Relaxed structures: Pm-3m KZnF3(100) on Pbca PdS2(001)

2 cells of KZnF3(100) on 1 of PdS2(001), with [01-1] along [100]; the film is strained by −2.6% and −4.0% in the plane and +2.9% along its normal. The learned potential PET-MAD placed the film on the substrate, for up to three pairs of terminations. DFT then relaxed up to 6 Å on each side of the interface, with the rest of the substrate held and the rest of the film rigid, and the same atoms of each slab alone.

The interface (30 F, 10 K, 12 Pd, 24 S and 10 Zn atoms), relaxed in r2SCAN+rVV10:
86
Lattice="5.4799 0 0 0 5.5589 0 0 0 56" pbc="T T F"
S 3.313 2.149 7.401
S 4.91 4.926 7.401
Pd 2.749 5.544 8.047
Pd 5.473 2.764 8.05
S 0.579 0.596 8.634
S 2.164 3.379 8.633
S 3.317 0.614 11.143
S 4.904 3.392 11.144
Pd 0 0 11.751
Pd 2.74 2.779 11.751
S 0.574 2.168 12.367
S 2.166 4.947 12.367
S 3.314 2.168 14.905
S 4.906 4.947 14.905
Pd 2.74 0 15.522
Pd 0 2.779 15.522
S 0.574 0.612 16.139
S 2.166 3.391 16.139
S 3.314 0.612 18.676
S 4.906 3.391 18.676
Pd 0 0 19.293
Pd 2.74 2.779 19.293
S 0.574 2.168 19.91
S 2.166 4.947 19.91
S 3.314 2.168 22.447
S 4.906 4.947 22.447
Pd 2.74 0.002 23.066
Pd -0.001 2.781 23.066
S 0.576 0.616 23.686
S 2.164 3.395 23.685
S 3.303 0.634 26.221
S 4.888 3.408 26.219
Pd 5.46 0.008 26.839
Pd 2.727 2.793 26.84
S 0.562 2.17 27.442
S 2.147 4.955 27.442
F 4.102 1.052 29.818
F 4.077 3.83 29.814
F 1.366 1.077 30.049
Zn 5.446 2.457 29.988
F 1.334 3.858 30.047
Zn 2.734 5.236 29.988
K 2.711 2.454 31.962
F 5.395 2.456 32.022
F 2.783 5.233 32.02
K 5.468 5.236 31.968
F 1.176 0.901 34.063
F 3.913 1.247 34.1
Zn 5.455 2.461 34.094
F 1.52 3.679 34.063
F 4.266 4.025 34.102
Zn 2.722 5.239 34.094
K 2.718 2.465 36.161
F 5.458 2.465 36.161
F 2.718 5.244 36.161
K 5.458 5.244 36.161
F 1.348 1.075 38.237
F 4.088 1.075 38.237
Zn 5.458 2.465 38.237
F 1.348 3.854 38.237
F 4.088 3.854 38.237
Zn 2.718 5.244 38.237
K 2.718 2.465 40.314
F 5.458 2.465 40.314
F 2.718 5.244 40.314
K 5.458 5.244 40.314
F 1.348 1.075 42.391
F 4.088 1.075 42.391
Zn 5.458 2.465 42.391
F 1.348 3.854 42.391
F 4.088 3.854 42.391
Zn 2.718 5.244 42.391
K 2.716 2.463 44.439
K 5.457 5.242 44.439
F 5.457 2.465 44.459
F 2.717 5.244 44.459
F 1.347 1.077 46.505
F 4.088 1.074 46.505
Zn 5.455 2.465 46.542
F 1.348 3.853 46.505
F 4.087 3.857 46.505
Zn 2.716 5.245 46.542
K 2.717 2.467 48.466
K 5.457 5.247 48.466
F 5.455 2.466 48.591
F 2.715 5.245 48.591

The strained slab of Pm-3m KZnF3(100) alone (30 F, 10 K and 10 Zn atoms), relaxed in r2SCAN+rVV10:
50
Lattice="5.4799 0 0 0 5.5589 0 0 0 32" pbc="T T F"
F 1.362 1.09 6.658
F 4.101 1.064 6.652
F 4.077 3.844 6.655
F 1.337 3.869 6.657
Zn 5.458 2.466 6.751
Zn 2.719 5.246 6.751
K 2.72 2.464 8.68
K 5.461 5.244 8.681
F 5.455 2.463 8.776
F 2.718 5.246 8.776
F 1.157 0.889 10.835
F 3.897 1.262 10.837
Zn 5.455 2.466 10.849
F 1.532 3.669 10.833
F 4.272 4.041 10.833
Zn 2.714 5.245 10.85
K 2.715 2.465 12.918
F 5.455 2.465 12.918
F 2.715 5.244 12.918
K 5.455 5.244 12.918
F 1.345 1.075 14.994
F 4.085 1.075 14.994
Zn 5.455 2.465 14.994
F 1.345 3.855 14.994
F 4.085 3.855 14.994
Zn 2.715 5.244 14.994
K 2.715 2.465 17.071
F 5.455 2.465 17.071
F 2.715 5.244 17.071
K 5.455 5.244 17.071
F 1.345 1.075 19.147
F 4.085 1.075 19.147
Zn 5.455 2.465 19.147
F 1.345 3.855 19.147
F 4.085 3.855 19.147
Zn 2.715 5.244 19.147
K 2.713 2.463 21.196
F 5.454 2.465 21.216
F 2.714 5.244 21.216
K 5.454 5.242 21.196
F 1.344 1.077 23.262
F 4.085 1.074 23.262
Zn 5.452 2.465 23.299
F 1.345 3.853 23.262
F 4.084 3.857 23.262
Zn 2.712 5.245 23.299
K 2.715 2.468 25.223
K 5.454 5.247 25.223
F 5.452 2.466 25.348
F 2.712 5.245 25.348

The interface (30 F, 10 K, 12 Pd, 24 S and 10 Zn atoms), relaxed in r2SCAN+rVV10:
86
Lattice="5.4799 0 0 0 5.5589 0 0 0 56" pbc="T T F"
S 3.313 2.149 7.242
S 4.91 4.926 7.242
Pd 5.473 2.764 7.891
Pd 2.749 5.544 7.887
S 0.579 0.596 8.474
S 2.164 3.379 8.473
S 3.317 0.614 10.984
S 4.904 3.392 10.984
Pd 0 0 11.591
Pd 2.74 2.779 11.591
S 0.574 2.168 12.208
S 2.166 4.947 12.208
S 3.314 2.168 14.745
S 4.906 4.947 14.745
Pd 2.74 0 15.362
Pd 0 2.779 15.362
S 0.574 0.612 15.979
S 2.166 3.391 15.979
S 3.314 0.612 18.517
S 4.906 3.391 18.517
Pd 0 0 19.133
Pd 2.74 2.779 19.133
S 0.574 2.168 19.75
S 2.166 4.947 19.75
S 3.314 2.168 22.288
S 4.906 4.947 22.288
Pd 2.741 0.002 22.909
Pd 5.479 2.781 22.911
S 0.575 0.616 23.528
S 2.164 3.395 23.527
S 4.898 3.45 26.042
S 3.311 0.674 26.051
Pd 0.003 0.06 26.643
Pd 2.721 2.838 26.644
S 0.559 2.222 27.302
S 2.157 4.996 27.278
F 1.143 0.966 30.064
K 3.877 0.963 30.112
F 3.879 3.735 30.058
K 1.13 3.749 30.217
Zn 1.139 0.964 32.107
F 2.654 2.209 32.138
Zn 3.878 3.743 32.099
F 5.103 5.278 32.13
F 5.39 2.494 32.168
F 2.368 4.993 32.165
F 1.139 0.963 34.194
K 3.88 0.965 34.215
K 1.14 3.743 34.23
F 3.88 3.745 34.192
Zn 1.14 0.964 36.258
F 2.51 2.354 36.258
F 5.25 2.354 36.258
Zn 3.88 3.743 36.258
F 2.51 5.133 36.258
F 5.25 5.133 36.258
F 1.14 0.964 38.335
K 3.88 0.964 38.335
K 1.14 3.743 38.335
F 3.88 3.743 38.335
Zn 1.14 0.964 40.411
F 2.51 2.354 40.411
F 5.25 2.354 40.411
Zn 3.88 3.743 40.411
F 2.51 5.133 40.411
F 5.25 5.133 40.411
F 1.14 0.964 42.488
K 3.88 0.964 42.488
K 1.14 3.743 42.488
F 3.88 3.743 42.488
Zn 1.139 0.965 44.549
Zn 3.878 3.744 44.549
F 2.51 2.353 44.557
F 5.249 2.355 44.557
F 2.509 5.135 44.557
F 5.25 5.133 44.557
F 1.138 0.965 46.616
F 3.878 3.744 46.616
K 3.878 0.965 46.678
K 1.139 3.745 46.678
Zn 1.138 0.967 48.639
Zn 3.878 3.746 48.639
F 2.507 2.356 48.726
F 5.248 2.356 48.725
F 2.508 5.136 48.725
F 5.247 5.136 48.726

The strained slab of Pm-3m KZnF3(100) alone (30 F, 10 K and 10 Zn atoms), relaxed in r2SCAN+rVV10:
50
Lattice="5.4799 0 0 0 5.5589 0 0 0 32" pbc="T T F"
F 1.139 0.971 6.664
F 3.879 3.751 6.663
K 3.881 0.97 6.761
K 1.14 3.754 6.766
Zn 1.14 0.971 8.713
F 2.65 2.223 8.748
Zn 3.88 3.75 8.713
F 5.114 5.275 8.747
F 5.387 2.498 8.751
F 2.372 5.003 8.751
F 1.141 0.97 10.799
K 3.884 0.971 10.831
K 1.143 3.748 10.833
F 3.881 3.749 10.8
Zn 1.142 0.97 12.869
F 2.512 2.359 12.869
F 5.252 2.359 12.869
Zn 3.882 3.749 12.869
F 2.512 5.139 12.869
F 5.252 5.139 12.869
F 1.142 0.97 14.945
K 3.882 0.97 14.945
K 1.142 3.749 14.945
F 3.882 3.749 14.945
Zn 1.142 0.97 17.022
F 2.512 2.359 17.022
F 5.252 2.359 17.022
Zn 3.882 3.749 17.022
F 2.512 5.139 17.022
F 5.252 5.139 17.022
F 1.142 0.97 19.098
K 3.882 0.97 19.098
K 1.142 3.749 19.098
F 3.882 3.749 19.098
Zn 1.141 0.97 21.16
F 2.511 2.359 21.168
F 5.251 2.361 21.168
Zn 3.881 3.75 21.16
F 2.511 5.14 21.168
F 5.252 5.138 21.168
F 1.14 0.97 23.227
F 3.88 3.75 23.227
K 3.881 0.971 23.289
K 1.141 3.75 23.289
Zn 1.14 0.972 25.25
Zn 3.88 3.751 25.25
F 2.509 2.362 25.337
F 5.25 2.362 25.335
F 2.51 5.141 25.335
F 5.249 5.141 25.337
